Relaxed structures: Pm-3m SrMg(110) on Im-3m Nb(110)

2 cells of SrMg(110) on 6 of Nb(110), with [1-10] along [1-1-1]; the film is strained by −3.5% and −3.5% in the plane and +1.1% along its normal. The learned potential PET-MAD placed the film on the substrate, for up to three pairs of terminations. DFT then relaxed up to 6 Å on each side of the interface, with the rest of the substrate held and the rest of the film rigid, and the same atoms of each slab alone.

The interface (8 Mg, 30 Nb and 8 Sr atoms), relaxed in r2SCAN+rVV10:
46
Lattice="-5.7058 0 0 0 -8.0692 0 0 0 34.56" pbc="T T F"
Nb -3.806 -5.383 6.709
Nb -0.953 -5.383 6.709
Nb -4.757 -2.694 6.709
Nb -1.904 -2.694 6.709
Nb -2.855 -0.004 6.709
Nb -0.003 -0.004 6.709
Nb -4.757 -6.726 8.934
Nb -1.904 -6.726 8.934
Nb -2.855 -4.036 8.934
Nb -0.002 -4.036 8.934
Nb -3.806 -1.346 8.934
Nb -0.953 -1.346 8.934
Nb -3.804 -5.38 11.281
Nb -0.951 -5.38 11.281
Nb -4.755 -2.69 11.281
Nb -1.902 -2.69 11.281
Nb -2.853 0 11.281
Nb 0 0 11.281
Nb -3.802 -1.342 13.548
Nb -4.743 -6.724 13.59
Nb -1.9 -6.717 13.555
Nb -2.864 -4.029 13.588
Nb -0.001 -4.037 13.553
Nb -0.949 -1.342 13.561
Nb -0.954 -5.375 15.754
Nb -4.799 -2.643 15.818
Nb -2.804 -0.038 15.821
Nb -5.676 -8.048 15.853
Nb -3.805 -5.37 15.945
Nb -1.923 -2.703 15.857
Mg -3.857 -7.2 18.519
Mg -3.724 -3.505 18.519
Sr -0.939 -5.351 18.912
Sr -0.938 -1.316 18.872
Sr -3.795 -1.315 21.726
Mg -0.935 -7.373 21.775
Sr -3.795 -5.349 21.77
Mg -0.95 -3.325 21.773
Sr -0.942 -5.349 24.683
Sr -0.942 -1.315 24.683
Mg -3.79 -7.365 24.899
Mg -3.79 -3.331 24.899
Mg -0.951 -7.364 27.489
Mg -0.951 -3.329 27.489
Sr -3.802 -5.344 27.854
Sr -3.802 -1.31 27.854

The strained slab of Pm-3m SrMg(110) alone (8 Mg and 8 Sr atoms), relaxed in r2SCAN+rVV10:
16
Lattice="-5.7058 0 0 0 -8.0692 0 0 0 22.4" pbc="T T F"
Sr -0.963 -5.344 6.54
Sr -0.963 -1.309 6.547
Mg -3.817 -7.359 7.11
Mg -3.818 -3.329 7.111
Mg -0.944 -7.357 9.425
Mg -0.944 -3.332 9.426
Sr -3.797 -5.345 9.888
Sr -3.797 -1.31 9.886
Sr -0.947 -5.348 12.696
Sr -0.947 -1.314 12.696
Mg -3.795 -7.365 12.912
Mg -3.795 -3.33 12.912
Mg -0.956 -7.363 15.502
Mg -0.956 -3.329 15.502
Sr -3.807 -5.344 15.866
Sr -3.807 -1.309 15.866
